Relaxed structures from a DFT study of Li on C's site in SiC (P63mc)

They can include metastable forms and reference structures, such as a clean host or a free molecule. Learned potentials proposed many of the starting structures, and made any amorphous part.

A periodic cell (C47LiSi48, charge -3), relaxed in r2SCAN:
96
Lattice="0 0 10.0772 9.2335 5.3309 0 0 10.6619 0" pbc="T T T"
Si 4.625 2.67 0.009
Si 3.076 5.338 0.015
Si 6.157 5.338 0.03
Si 1.513 8 0.018
Si 4.608 7.99 0.009
Si 7.686 7.971 0.019
Si 6.162 10.656 0.015
Si 9.224 10.657 0.009
Si 7.702 13.324 0.03
Si 9.07 15.896 0.278
Li 1.51 0.871 1.27
C 1.555 2.676 1.886
C 4.635 2.675 1.892
C 3.069 5.315 1.897
C 6.126 5.34 1.898
C 1.541 7.934 1.893
C 4.591 7.995 1.892
C 7.641 8.028 1.894
C 9.22 10.64 1.893
C 3.098 10.671 1.885
C 6.14 10.662 1.897
C 7.687 13.298 1.897
Si 7.931 4.579 2.399
Si 3.117 1.8 2.546
Si 1.525 4.412 2.511
Si 4.63 4.453 2.516
Si 9.08 6.909 2.511
Si 3.062 7.096 2.515
Si 6.137 7.095 2.509
Si 1.288 9.739 2.508
Si 4.584 9.776 2.511
Si 7.676 9.764 2.516
Si 6.173 12.445 2.515
Si 9.213 12.43 2.509
C 3.073 1.774 4.428
C 1.529 4.439 4.412
C 4.606 4.436 4.415
C 7.68 4.433 4.427
C 3.071 7.098 4.415
C 6.146 7.103 4.414
C 1.536 9.753 4.449
C 4.609 9.766 4.412
C 7.683 9.772 4.416
C 6.145 12.433 4.415
C 9.224 12.433 4.414
C 9.214 7.116 4.451
Si 1.51 2.659 5.034
Si 4.616 2.665 5.041
Si 3.072 5.323 5.032
Si 6.168 5.309 5.026
Si 9.215 5.32 5.036
Si 1.534 7.997 5.04
Si 4.612 7.988 5.033
Si 7.693 7.991 5.041
Si 3.058 10.64 5.034
Si 6.146 10.659 5.032
Si 9.224 10.661 5.033
Si 7.681 13.348 5.026
C 1.533 2.666 6.929
C 4.616 2.665 6.929
C 3.07 5.329 6.923
C 6.145 5.329 6.925
C 9.227 5.326 6.94
C 1.532 7.983 6.929
C 4.608 7.992 6.925
C 7.68 7.997 6.929
C 3.075 10.656 6.929
C 6.15 10.656 6.923
C 9.226 10.656 6.925
C 7.688 13.318 6.925
Si 1.529 0.882 7.589
Si 3.075 3.551 7.557
Si 6.161 3.556 7.565
Si 1.53 6.215 7.566
Si 4.615 6.214 7.564
Si 7.689 6.213 7.576
Si 3.066 8.879 7.554
Si 6.148 8.878 7.566
Si 9.223 8.877 7.555
Si 4.614 11.548 7.557
Si 7.69 11.55 7.564
Si 9.226 14.213 7.576
C 1.583 0.913 9.434
C 3.097 3.574 9.446
C 7.66 6.226 9.435
C 3.074 8.874 9.449
C 9.222 8.886 9.45
C 4.645 11.556 9.446
C 9.223 14.179 9.435
C 1.534 6.21 9.457
C 4.605 6.221 9.453
C 6.146 8.884 9.457
C 7.69 11.538 9.453
C 6.16 14.217 9.462
Si 1.548 2.703 10.046
Si 3.116 10.651 10.046

A periodic cell (C47LiSi48, charge -1), relaxed in r2SCAN:
96
Lattice="0 0 10.0772 9.2335 5.3309 0 0 10.6619 0" pbc="T T T"
Si 1.556 2.694 0.005
Si 4.615 2.7 0.008
Si 3.068 5.358 0.012
Si 6.142 5.369 0.007
Si 1.562 8.037 0.002
Si 4.618 8.03 0.008
Si 7.674 8.024 0.005
Si 3.091 10.701 0.005
Si 6.165 10.69 0.012
Si 9.232 10.68 0.01
Si 7.674 13.368 0.003
Li 9.229 14.609 1.412
C 1.532 2.599 1.867
C 4.631 2.688 1.892
C -0.001 5.332 1.892
C 3.024 5.334 1.894
C 6.043 5.364 1.893
C 7.698 7.924 1.866
C 4.601 8.02 1.893
C 1.527 8.068 1.915
C 3.187 10.693 1.889
C 6.207 10.667 1.895
C 7.704 13.392 1.915
Si 0.009 1.228 2.303
Si 3.091 1.792 2.506
Si 1.504 4.381 2.507
Si 4.564 4.46 2.522
Si 3.056 7.135 2.53
Si 6.138 7.123 2.506
Si 7.727 9.713 2.509
Si 4.663 9.789 2.521
Si 6.176 12.463 2.529
Si 9.231 12.437 2.56
Si 7.568 4.601 2.657
Si 1.66 9.95 2.662
C 1.524 4.43 4.404
C 4.597 4.445 4.417
C 9.231 7.034 4.36
C 3.072 7.108 4.425
C 6.145 7.105 4.408
C 4.635 9.776 4.417
C 7.707 9.761 4.405
C 3.085 12.436 4.408
C 6.159 12.438 4.424
C 9.232 12.447 4.444
C 7.646 4.432 4.52
C 1.585 9.764 4.52
Si 1.509 2.633 4.988
Si 4.613 2.669 5.037
Si 0 5.323 5.04
Si 3.059 5.326 5.035
Si 4.621 8.001 5.037
Si 7.721 7.964 4.988
Si 6.174 10.656 5.035
Si 6.121 5.339 5.066
Si 1.551 7.998 5.074
Si 3.112 10.67 5.067
Si 7.681 13.329 5.075
Si 9.232 15.985 5.063
C -0.001 0.021 6.948
C 1.534 2.682 6.892
C 4.618 2.683 6.927
C 0 5.344 6.933
C 3.066 5.348 6.926
C 6.128 5.352 6.936
C 4.614 8.013 6.927
C 7.696 8.014 6.892
C 3.105 10.682 6.936
C 6.167 10.682 6.927
C 1.536 8.012 6.962
C 7.698 13.345 6.964
Si 1.561 0.918 7.529
Si 0 3.56 7.548
Si 3.071 3.57 7.549
Si 7.673 6.251 7.528
Si 6.162 8.902 7.548
Si 6.15 3.579 7.564
Si 1.534 6.236 7.571
Si 4.602 6.242 7.569
Si 0.002 8.925 7.59
Si 3.085 8.91 7.564
Si 4.631 11.573 7.568
Si 7.702 11.567 7.571
C 1.602 0.958 9.383
C 0 3.574 9.45
C 3.084 3.594 9.444
C 7.632 6.29 9.382
C 6.149 8.928 9.443
C 6.151 3.591 9.457
C 1.531 6.254 9.465
C 4.599 6.256 9.461
C 3.087 8.924 9.457
C 0.003 8.977 9.501
C 4.636 11.588 9.46
C 7.704 11.586 9.465
Si 9.232 5.593 10.033

A periodic cell (C47LiSi48, charge +1), relaxed in r2SCAN:
96
Lattice="0 0 10.0772 9.2335 5.3309 0 0 10.6619 0" pbc="T T T"
Si 4.606 2.659 0
Si 3.052 5.329 0
Si 4.603 7.978 0.001
Si 7.681 7.975 -0.001
Si 6.141 10.639 0.001
Si 9.211 10.659 0.001
Si 8.963 15.834 0.031
Li 1.441 0.835 1.335
C 1.564 2.684 1.904
C 4.634 2.675 1.888
C 3.066 5.34 1.888
C 6.11 5.351 1.855
C 1.512 8.03 1.898
C 4.609 7.998 1.891
C 7.709 7.957 1.898
C 6.155 10.645 1.889
C 3.106 10.673 1.904
C 9.232 10.655 1.891
C 7.688 13.277 1.855
Si 7.704 4.447 2.28
Si 1.539 4.46 2.533
Si 4.613 4.451 2.521
Si 3.077 7.113 2.529
Si 6.146 7.102 2.52
Si 4.633 9.764 2.535
Si 7.7 9.768 2.53
Si 6.161 12.43 2.521
Si 9.222 12.434 2.52
Si 3.141 1.813 2.578
Si 0.025 1.883 2.68
Si 1.644 9.741 2.678
C 7.743 4.471 4.289
C 3.085 1.781 4.449
C 1.545 4.442 4.425
C 4.621 4.443 4.407
C 0.008 7.104 4.409
C 3.08 7.108 4.417
C 6.157 7.117 4.409
C 4.62 9.778 4.426
C 7.696 9.775 4.418
C 6.158 12.443 4.407
C 0.006 1.812 4.507
C 1.572 9.762 4.505
Si 0.004 0.002 5.037
Si 0.002 5.331 5.044
Si 3.085 5.331 5.042
Si 6.176 5.332 4.988
Si 4.617 7.997 5.044
Si 6.16 10.668 5.043
Si 7.706 13.345 4.988
Si 1.557 2.681 5.091
Si 4.632 2.674 5.051
Si 1.546 7.97 5.068
Si 7.676 8.015 5.069
Si 3.1 10.669 5.091
C 4.612 2.662 6.932
C 3.065 5.321 6.926
C 6.151 5.32 6.888
C 9.21 5.316 6.924
C 1.533 7.978 6.937
C 4.607 7.992 6.927
C 7.676 7.999 6.938
C 6.141 10.655 6.927
C 9.226 10.655 6.927
C 7.683 13.327 6.888
C 1.533 2.654 6.973
C 3.065 10.662 6.973
Si 6.153 3.552 7.54
Si 4.605 6.21 7.538
Si 7.669 6.215 7.534
Si 7.682 11.544 7.538
Si 9.218 14.194 7.533
Si 1.498 0.864 7.591
Si 3.079 3.55 7.566
Si 1.528 6.209 7.568
Si 3.068 8.869 7.562
Si 6.141 8.88 7.569
Si 9.216 8.884 7.563
Si 4.614 11.552 7.566
C 6.141 3.545 9.442
C 4.575 6.211 9.432
C 7.612 6.225 9.409
C 7.667 11.517 9.433
C 9.198 14.139 9.408
C 3.067 3.546 9.46
C 1.517 6.213 9.465
C 3.065 8.862 9.456
C 6.139 8.868 9.465
C 9.207 8.884 9.457
C 1.46 11.503 9.52
C 4.605 11.544 9.46
Si 1.512 2.7 10.05
Si 3.095 10.62 10.05
Si 6.095 5.331 10.051
Si 1.514 7.995 10.076
Si 7.665 13.273 10.051

A periodic cell (C47LiSi48, charge +1, atomic moments summing to 0.9 μB), relaxed in r2SCAN:
96
Lattice="0 0 10.0772 9.2335 5.3309 0 0 10.6619 0" pbc="T T T"
Si 4.606 2.66 0.003
Si 3.065 5.323 0.004
Si 1.528 7.974 -0.001
Si 4.605 7.981 0.002
Si 6.14 10.655 0.004
Si 9.214 10.658 0.002
Li 1.329 0.772 1.384
C 1.53 2.662 1.904
C 4.624 2.669 1.889
C 3.095 5.313 1.889
C 6.188 5.347 1.868
C 1.554 7.921 1.886
C 4.604 7.997 1.89
C 7.637 8.049 1.885
C 9.229 10.646 1.89
C 3.054 10.651 1.908
C 6.14 10.682 1.89
C 7.72 13.33 1.867
Si 7.809 15.151 2.398
Si 1.544 4.446 2.532
Si 4.647 4.44 2.521
Si -0.001 7.084 2.519
Si 3.095 7.074 2.527
Si 6.139 7.116 2.518
Si 4.616 9.771 2.533
Si 7.671 9.805 2.527
Si 6.165 12.46 2.52
Si 3.111 1.797 2.571
Si 9.133 7.256 2.631
Si 1.59 9.61 2.643
C 7.74 15.128 4.336
C 3.079 1.777 4.445
C 1.545 4.44 4.423
C 4.629 4.44 4.408
C 0.007 7.101 4.41
C 3.083 7.099 4.417
C 6.154 7.116 4.409
C 4.617 9.778 4.423
C 7.689 9.781 4.417
C 6.16 12.449 4.408
C 9.226 7.136 4.481
C 1.56 9.75 4.489
Si 0.008 0.004 5.044
Si 0 5.328 5.042
Si 3.088 5.325 5.042
Si 6.175 5.334 5.001
Si 4.615 7.996 5.042
Si 6.156 10.672 5.042
Si 4.629 13.333 5.05
Si 7.708 13.34 5.003
Si 1.545 2.677 5.072
Si 1.547 7.964 5.067
Si 7.672 8.018 5.064
Si 3.092 10.66 5.074
C 4.612 2.662 6.933
C 3.072 5.32 6.928
C 6.152 5.321 6.896
C 9.218 5.323 6.933
C 1.537 7.975 6.94
C 4.609 7.993 6.927
C 7.676 8.005 6.937
C 6.143 10.662 6.928
C 9.227 10.656 6.927
C 7.686 13.327 6.898
C 1.532 2.655 6.961
C 3.066 10.66 6.962
Si 4.611 6.212 7.545
Si 7.669 6.223 7.527
Si 7.686 11.547 7.545
Si 6.153 14.213 7.545
Si 9.225 14.193 7.53
Si 1.514 0.874 7.577
Si 3.077 3.549 7.565
Si 1.533 6.202 7.566
Si 3.071 8.871 7.562
Si 6.138 8.887 7.565
Si 9.219 8.885 7.561
Si 4.612 11.551 7.566
C 6.144 3.547 9.446
C 4.593 6.21 9.442
C 7.625 6.235 9.413
C 7.674 11.532 9.441
C 9.211 14.154 9.419
C 1.474 0.852 9.51
C 3.067 3.543 9.459
C 1.525 6.202 9.459
C 3.065 8.863 9.456
C 6.133 8.883 9.457
C 9.208 8.884 9.455
C 4.599 11.546 9.461
Si 9.059 5.239 9.994
Si 1.512 2.696 10.061
Si 6.118 5.326 10.063
Si 7.669 8 10.075
Si 3.088 10.622 10.062
Si 7.671 13.295 10.063

A periodic cell (C47LiSi48, charge +3), relaxed in r2SCAN:
96
Lattice="0 0 10.0772 9.2335 5.3309 0 0 10.6619 0" pbc="T T T"
Si 4.61 2.661 0
Si 4.617 7.982 0.001
Si 9.222 10.669 0.001
Li 1.359 0.79 1.301
C 1.52 2.642 1.891
C 4.619 2.667 1.89
C 3.074 5.317 1.887
C 6.173 5.343 1.88
C 1.523 7.96 1.884
C 4.599 7.993 1.89
C 7.655 8 1.883
C 9.222 10.649 1.891
C 3.048 10.659 1.89
C 6.14 10.665 1.887
C 7.714 13.336 1.881
Si 4.619 4.434 2.534
Si 1.53 4.456 2.536
Si 3.088 7.079 2.536
Si 6.128 7.111 2.536
Si 4.625 9.759 2.536
Si 7.675 9.795 2.536
Si 6.149 12.444 2.534
Si 9.223 12.413 2.537
Si 3.114 1.798 2.574
Si 7.627 4.404 2.56
Si 9.159 7.295 2.646
Si 1.669 9.613 2.648
C 3.075 1.775 4.44
C 1.533 4.434 4.419
C 4.613 4.438 4.417
C 7.696 4.443 4.415
C 3.07 7.1 4.42
C 6.143 7.108 4.419
C 4.607 9.772 4.419
C 7.684 9.77 4.42
C 6.15 12.437 4.417
C 9.227 12.428 4.42
C 9.22 7.112 4.464
C 1.536 9.759 4.465
Si 3.075 5.324 5.048
Si 6.136 5.338 5.042
Si 4.604 7.994 5.05
Si 6.149 10.662 5.048
Si 9.226 10.652 5.05
Si 7.692 13.306 5.042
Si 1.551 2.676 5.064
Si 4.623 2.668 5.056
Si 1.532 7.956 5.065
Si 7.656 8.009 5.064
Si 3.093 10.666 5.065
Si 9.223 15.986 5.059
C 1.532 2.667 6.944
C 4.613 2.663 6.935
C 3.071 5.325 6.931
C 6.143 5.323 6.923
C 9.224 5.324 6.949
C 1.537 7.98 6.939
C 4.61 7.99 6.931
C 7.681 8.002 6.938
C 3.077 10.655 6.945
C 6.148 10.658 6.931
C 9.226 10.658 6.931
C 7.682 13.319 6.924
Si 1.551 0.894 7.524
Si 7.657 6.231 7.518
Si 9.225 14.176 7.518
Si 6.148 3.549 7.558
Si 3.083 3.557 7.559
Si 1.534 6.202 7.566
Si 4.604 6.216 7.558
Si 3.078 8.87 7.556
Si 6.138 8.888 7.566
Si 9.221 8.891 7.556
Si 7.686 11.54 7.559
Si 4.623 11.551 7.559
C 7.653 6.231 9.441
C 9.223 14.172 9.441
C 1.538 0.888 9.456
C 6.148 3.549 9.454
C 3.08 3.556 9.456
C 1.532 6.213 9.46
C 4.611 6.213 9.455
C 3.076 8.864 9.451
C 6.147 8.881 9.46
C 9.215 8.893 9.45
C 7.686 11.547 9.456
C 4.619 11.55 9.456
Si 9.176 15.959 9.689
Si 1.526 2.728 10.035
Si 3.125 10.62 10.037
Si 3.073 5.333 10.076
Si 6.129 5.315 10.069
Si 1.546 7.979 10.069
Si 7.684 8.01 10.069
Si 6.154 10.656 10.076
Si 7.667 13.311 10.07

A periodic cell (C47LiSi48, charge -2, atomic moments summing to 0.5 μB), relaxed in r2SCAN:
96
Lattice="0 0 10.0772 9.2335 5.3309 0 0 10.6619 0" pbc="T T T"
Si 4.616 2.665 0.011
Si 3.07 5.326 0.014
Si 6.143 5.337 0.018
Si 1.517 7.986 0.012
Si 4.603 7.985 0.008
Si 7.675 7.982 0.013
Si 6.147 10.657 0.014
Si 9.217 10.655 0.008
Si 7.693 13.311 0.016
Si 9.024 5.211 0.128
Li 1.401 0.81 1.327
C 1.528 2.662 1.903
C 4.626 2.671 1.893
C 3.085 5.303 1.897
C 6.166 5.35 1.884
C 1.561 7.906 1.89
C 4.595 7.997 1.893
C 7.628 8.06 1.891
C 9.223 10.641 1.892
C 3.061 10.653 1.904
C 6.131 10.679 1.896
C 7.712 13.316 1.882
Si 8.018 15.27 2.327
Si 1.531 4.42 2.521
Si 4.654 4.45 2.513
Si 3.08 7.076 2.517
Si 6.14 7.104 2.507
Si 4.588 9.776 2.522
Si 7.666 9.79 2.518
Si 9.223 12.424 2.506
Si 6.178 12.464 2.512
Si 3.104 1.793 2.557
Si 9.073 7.053 2.576
Si 1.385 9.655 2.581
C 3.074 1.775 4.439
C 1.539 4.443 4.42
C 4.622 4.438 4.411
C 7.722 4.458 4.379
C 0.003 7.104 4.409
C 3.082 7.097 4.416
C 6.154 7.112 4.41
C 4.616 9.773 4.42
C 7.687 9.783 4.416
C 6.154 12.445 4.41
C 9.22 7.137 4.479
C 1.556 9.747 4.48
Si 4.623 2.669 5.042
Si 3.086 5.324 5.035
Si 6.186 5.318 5.004
Si 9.23 5.329 5.041
Si 4.618 7.99 5.035
Si 6.153 10.671 5.035
Si 9.229 10.665 5.035
Si 7.699 13.359 5.003
Si 1.523 2.67 5.054
Si 1.546 7.983 5.052
Si 7.687 8.009 5.052
Si 3.073 10.645 5.053
C 1.533 2.661 6.946
C 4.614 2.663 6.932
C 3.073 5.322 6.926
C 6.148 5.326 6.907
C 9.224 5.326 6.938
C 1.537 7.976 6.93
C 4.61 7.993 6.926
C 7.677 8.004 6.931
C 3.071 10.659 6.946
C 6.145 10.661 6.926
C 9.227 10.657 6.926
C 7.687 13.322 6.907
Si 1.517 0.875 7.591
Si 3.074 3.548 7.565
Si 6.16 3.556 7.556
Si 1.533 6.209 7.566
Si 4.615 6.212 7.556
Si 7.679 6.219 7.553
Si 3.068 8.875 7.559
Si 6.145 8.884 7.566
Si 9.22 8.88 7.559
Si 4.61 11.549 7.565
Si 7.688 11.552 7.555
Si 9.226 14.201 7.553
C 4.596 6.214 9.448
C 7.636 6.237 9.41
C 7.679 11.533 9.447
C 9.219 14.155 9.41
C 1.516 0.876 9.472
C 3.079 3.554 9.456
C 6.153 3.551 9.455
C 1.53 6.202 9.457
C 3.067 8.868 9.453
C 6.136 8.885 9.457
C 9.214 8.883 9.453
C 4.616 11.55 9.457
Si 1.524 2.688 10.061
Si 3.088 10.637 10.062

A periodic cell (C47LiSi48, atomic moments summing to 0.5 μB), relaxed in r2SCAN:
96
Lattice="0 0 10.0772 9.2335 5.3309 0 0 10.6619 0" pbc="T T T"
Si 4.607 2.66 0.005
Si 3.059 5.321 0.007
Si 1.518 7.98 0.003
Si 4.601 7.979 0.003
Si 7.67 7.987 0.003
Si 6.138 10.65 0.007
Si 9.211 10.656 0.004
Si 8.956 5.173 0.063
Li 1.381 0.799 1.369
C 1.542 2.671 1.91
C 4.631 2.673 1.891
C 0 5.317 1.892
C 3.087 5.317 1.893
C 6.154 5.354 1.864
C 1.552 7.947 1.892
C 4.605 8.002 1.892
C 7.657 8.032 1.892
C 3.08 10.66 1.91
C 6.146 10.675 1.893
C 7.712 13.309 1.864
Si 7.835 15.178 2.263
Si 1.543 4.441 2.531
Si 4.64 4.448 2.517
Si -0.001 7.093 2.512
Si 3.09 7.087 2.525
Si 6.143 7.114 2.512
Si 4.616 9.776 2.531
Si 7.681 9.793 2.525
Si 6.172 12.455 2.516
Si 3.12 1.802 2.572
Si 9.165 7.192 2.638
Si 1.567 9.671 2.643
C 7.756 4.477 4.285
C 3.08 1.778 4.448
C 1.548 4.441 4.424
C 4.631 4.441 4.407
C 0.012 7.103 4.406
C 3.087 7.1 4.417
C 6.158 7.12 4.406
C 4.62 9.781 4.425
C 7.693 9.784 4.417
C 6.162 12.451 4.407
C 9.232 7.146 4.498
C 1.572 9.752 4.502
Si 0.011 0.006 5.032
Si 4.63 2.672 5.049
Si 0.004 5.331 5.039
Si 3.091 5.326 5.04
Si 6.192 5.331 4.98
Si 4.619 7.998 5.04
Si 6.158 10.675 5.04
Si 7.714 13.357 4.98
Si 1.546 2.678 5.082
Si 1.553 7.97 5.064
Si 7.679 8.02 5.064
Si 3.092 10.66 5.083
C 4.612 2.662 6.933
C 3.071 5.318 6.927
C 6.154 5.321 6.884
C 9.213 5.319 6.927
C 1.537 7.973 6.937
C 4.609 7.993 6.926
C 7.674 8.006 6.936
C 6.141 10.661 6.927
C 9.227 10.656 6.926
C 7.686 13.33 6.885
C 1.532 2.65 6.974
C 3.062 10.663 6.974
Si 6.157 3.554 7.542
Si 4.612 6.21 7.54
Si 7.671 6.22 7.533
Si 7.684 11.549 7.54
Si 9.224 14.195 7.534
Si 1.496 0.863 7.604
Si 3.076 3.547 7.571
Si 1.532 6.204 7.569
Si 3.069 8.87 7.564
Si 6.14 8.885 7.569
Si 9.217 8.883 7.563
Si 4.61 11.552 7.571
C 6.145 3.547 9.444
C 4.581 6.209 9.434
C 7.614 6.236 9.404
C 7.668 11.523 9.434
C 9.208 14.139 9.406
C 1.447 0.835 9.534
C 3.065 3.54 9.464
C 1.522 6.201 9.462
C 3.063 8.862 9.457
C 6.132 8.879 9.462
C 9.206 8.883 9.457
C 4.598 11.546 9.464
Si 1.507 2.686 10.066
Si 6.11 5.333 10.062
Si 3.079 10.624 10.067
Si 7.674 13.285 10.062

A periodic cell (C47LiSi48, charge +2, atomic moments summing to 0.5 μB), relaxed in r2SCAN:
96
Lattice="0 0 10.0772 9.2335 5.3309 0 0 10.6619 0" pbc="T T T"
Li 1.409 0.815 1.341
C 1.546 2.669 1.893
C 4.631 2.674 1.885
C 3.076 5.329 1.884
C 6.148 5.35 1.863
C 1.524 7.988 1.884
C 4.608 7.999 1.886
C 7.679 7.987 1.883
C 3.081 10.667 1.893
C 6.149 10.661 1.884
C 9.23 10.652 1.886
C 7.706 13.31 1.864
Si 7.674 15.09 2.428
Si 4.622 4.446 2.523
Si 1.54 4.461 2.532
Si 3.089 7.096 2.53
Si 6.139 7.111 2.525
Si 4.633 9.765 2.532
Si 7.689 9.787 2.53
Si 6.161 12.442 2.523
Si 9.227 12.422 2.525
Si 3.132 1.81 2.575
Si 9.204 7.286 2.659
Si 1.676 9.659 2.659
C 7.724 15.119 4.34
C 3.082 1.78 4.443
C 1.542 4.439 4.418
C 4.622 4.443 4.408
C 0.003 7.101 4.41
C 3.078 7.104 4.416
C 6.152 7.114 4.41
C 4.614 9.778 4.419
C 7.691 9.776 4.416
C 6.158 12.443 4.407
C 9.231 7.131 4.48
C 1.555 9.76 4.48
Si 0 5.327 5.043
Si 3.083 5.328 5.042
Si 6.163 5.335 5.011
Si 9.232 5.33 5.042
Si 4.614 7.998 5.043
Si 6.154 10.668 5.042
Si 7.702 13.329 5.012
Si 1.556 2.68 5.078
Si 4.631 2.673 5.05
Si 1.541 7.963 5.065
Si 7.667 8.015 5.065
Si 3.098 10.669 5.077
C 4.614 2.664 6.931
C 3.072 5.323 6.925
C 6.151 5.323 6.901
C 9.218 5.321 6.927
C 1.537 7.981 6.936
C 4.611 7.992 6.925
C 7.68 8.001 6.936
C 6.145 10.659 6.925
C 9.227 10.658 6.925
C 7.686 13.326 6.902
C 1.534 2.658 6.959
C 3.068 10.66 6.958
Si 6.154 3.552 7.545
Si 4.609 6.214 7.544
Si 7.671 6.221 7.526
Si 7.686 11.545 7.543
Si 9.224 14.192 7.525
Si 1.518 0.876 7.562
Si 3.081 3.554 7.56
Si 1.534 6.205 7.563
Si 3.075 8.871 7.556
Si 6.141 8.886 7.563
Si 9.22 8.888 7.556
Si 4.617 11.552 7.56
C 6.146 3.548 9.444
C 4.595 6.212 9.439
C 7.635 6.229 9.423
C 9.213 8.89 9.45
C 7.677 11.534 9.439
C 9.214 14.156 9.421
C 1.486 0.858 9.492
C 3.075 3.55 9.455
C 1.526 6.21 9.458
C 3.071 8.864 9.45
C 6.142 8.877 9.457
C 4.611 11.549 9.455
Si 1.52 2.711 10.038
Si 3.106 10.623 10.038
Si 9.082 15.903 9.96
Si 4.61 2.662 10.074
Si 3.065 5.331 10.072
Si 6.115 5.324 10.055
Si 1.533 7.984 10.066
Si 4.611 7.98 10.073
Si 7.681 7.997 10.065
Si 6.148 10.65 10.072
Si 9.217 10.664 10.073
Si 7.669 13.295 10.055

A periodic cell (C47LiSi48, charge -3), relaxed in r2SCAN:
96
Lattice="0 0 10.0772 9.2335 5.3309 0 0 10.6619 0" pbc="T T T"
Si 0.007 0.01 0.019
Si 4.63 2.676 0.006
Si 0.009 5.324 0.012
Si 3.094 5.337 0.005
Si 6.171 5.34 0.001
Si 1.541 7.998 0.008
Si 7.706 7.998 0.019
Si 3.076 10.673 0.012
Si 6.159 10.663 0.008
C 1.611 2.707 1.834
C 0.008 5.325 1.893
C 3.092 5.349 1.889
C 6.157 5.332 1.885
C 1.54 7.998 1.894
C 4.587 8.024 1.87
C 7.687 7.995 1.887
C 3.077 10.671 1.892
C 6.157 10.662 1.894
C 4.64 13.331 1.889
C 7.703 13.288 1.871
C 9.228 15.989 1.888
Si 3.089 1.793 2.543
Si 1.559 4.444 2.543
Si 4.62 4.444 2.531
Si 0.01 7.094 2.533
Si 3.072 7.116 2.539
Si 6.095 7.146 2.498
Si 4.609 9.79 2.533
Si 6.16 12.431 2.539
Si 7.699 15.034 2.498
Si 0.128 1.853 2.607
Si 1.526 9.784 2.552
Si 7.697 9.757 2.552
Li 7.739 6.246 3.709
C 3.088 1.785 4.407
C 1.552 4.445 4.408
C 4.598 4.431 4.419
C 0.005 7.111 4.421
C 3.081 7.113 4.427
C 6.12 7.095 4.387
C 1.551 9.76 4.425
C 4.622 9.776 4.421
C 7.688 9.791 4.424
C 6.163 12.44 4.427
C 7.668 15.082 4.387
Si 1.26 2.505 5.019
Si 4.595 2.654 5.029
Si 0.015 5.307 5.024
Si 3.057 5.317 5.029
Si 6.127 5.314 5.048
Si 1.538 8.014 5.035
Si 4.647 7.994 5.028
Si 3.066 10.686 5.024
Si 6.17 10.652 5.035
Si 7.708 13.354 5.028
Si 0.14 0.297 5.1
Si 8.022 7.969 5.099
C 0.011 5.33 6.926
C 3.088 5.338 6.925
C 6.165 5.336 6.933
C 1.543 7.997 6.93
C 4.624 8.005 6.929
C 3.083 10.672 6.926
C 6.159 10.666 6.93
C 4.628 13.332 6.925
C 7.705 13.329 6.929
C 1.566 2.681 6.989
C 7.692 8.017 6.999
C 0.016 10.65 6.998
Si 3.079 8.896 7.546
Si 7.705 11.546 7.546
Si 1.543 0.912 7.565
Si 0.022 3.545 7.565
Si 3.084 3.557 7.551
Si 1.547 6.219 7.552
Si 4.624 6.228 7.551
Si 7.721 6.234 7.551
Si 0.011 8.897 7.562
Si 6.172 8.888 7.562
Si 4.621 11.557 7.552
Si 6.167 14.217 7.551
C 3.119 3.577 9.448
C 3.076 8.895 9.447
C 7.702 11.544 9.447
C 1.554 0.896 9.471
C 0.014 3.563 9.471
C 1.55 6.221 9.456
C 4.629 6.234 9.452
C 7.701 6.223 9.46
C 0.009 8.874 9.461
C 6.15 8.898 9.461
C 4.623 11.559 9.456
C 6.174 14.219 9.452
Si 1.567 2.682 10.067
Si 4.614 8.015 10.067
Si 7.71 13.316 10.068

A periodic cell (C47LiSi48, charge -1), relaxed in r2SCAN:
96
Lattice="0 0 10.0772 9.2335 5.3309 0 0 10.6619 0" pbc="T T T"
Si 1.523 2.686 0.005
Si 4.61 2.676 0.01
Si 3.074 5.348 0.014
Si 6.144 5.338 0.005
Si 9.209 5.336 0.002
Si 1.526 7.998 0.01
Si 3.061 10.671 0.003
Si 9.222 10.67 0.004
Si 7.679 13.323 0.012
C 7.573 8.065 1.773
C 1.499 2.695 1.887
C 4.596 2.68 1.9
C 6.132 5.336 1.885
C 9.185 5.35 1.882
C 3.062 5.355 1.897
C 1.514 8.007 1.9
C 4.588 8.014 1.875
C 3.048 10.678 1.898
C 6.125 10.676 1.875
C 9.217 10.679 1.884
C 7.665 13.328 1.896
Si 9.051 7.208 2.414
Si 3.048 1.812 2.511
Si 7.662 4.442 2.535
Si 1.52 4.469 2.537
Si 4.595 4.46 2.529
Si 3.063 7.132 2.528
Si 6.128 7.122 2.515
Si 1.49 9.781 2.511
Si 4.595 9.784 2.519
Si 7.668 9.787 2.514
Si 6.128 12.437 2.529
Si 9.204 12.446 2.529
Li 1.119 1.14 3.965
C 2.995 1.809 4.434
C 4.589 4.445 4.421
C 1.568 4.563 4.422
C 6.224 7.092 4.384
C 3.098 7.163 4.418
C 7.746 9.716 4.384
C 1.465 9.832 4.433
C 4.606 9.778 4.411
C 6.119 12.394 4.418
C 9.216 12.458 4.421
C 7.606 15.019 4.42
Si 8.179 7.71 4.878
Si 4.578 2.663 5.045
Si 6.136 5.34 5.027
Si 3.089 5.386 5.046
Si 1.519 8.03 5.044
Si 4.684 7.997 5.02
Si 6.188 10.603 5.021
Si 9.216 10.674 5.027
Si 7.654 13.29 5.045
Si 3.067 10.668 5.061
Si 1.467 2.873 5.195
Si 9.009 5.3 5.192
C -0.001 5.333 6.926
C 3.087 5.344 6.937
C 6.156 5.331 6.926
C 1.541 7.997 6.933
C 4.633 7.995 6.909
C 7.763 7.957 6.891
C 6.163 10.649 6.909
C 3.072 10.665 6.936
C 4.617 13.326 6.933
C 7.69 13.315 6.937
C 1.582 2.703 7.041
C 9.224 15.939 7.037
Si 6.201 8.86 7.49
Si 1.532 0.894 7.578
Si 3.107 3.574 7.6
Si 1.541 6.219 7.558
Si 4.626 6.229 7.558
Si 7.696 6.223 7.573
Si 3.088 8.883 7.553
Si 9.232 8.885 7.573
Si 4.624 11.544 7.553
Si 7.691 11.539 7.557
Si 6.158 14.216 7.558
Si 9.232 14.184 7.599
C 6.132 8.9 9.389
C 1.525 0.899 9.471
C 3.089 3.577 9.483
C 6.149 3.559 9.457
C 1.533 6.226 9.456
C 4.611 6.231 9.454
C 7.672 6.227 9.46
C 3.064 8.892 9.453
C 9.219 8.903 9.46
C 4.604 11.561 9.453
C 7.682 11.552 9.453
C 9.22 14.199 9.481
Si 7.653 8.022 10.021
Si 4.611 8.011 10.062
Si 6.141 10.659 10.061
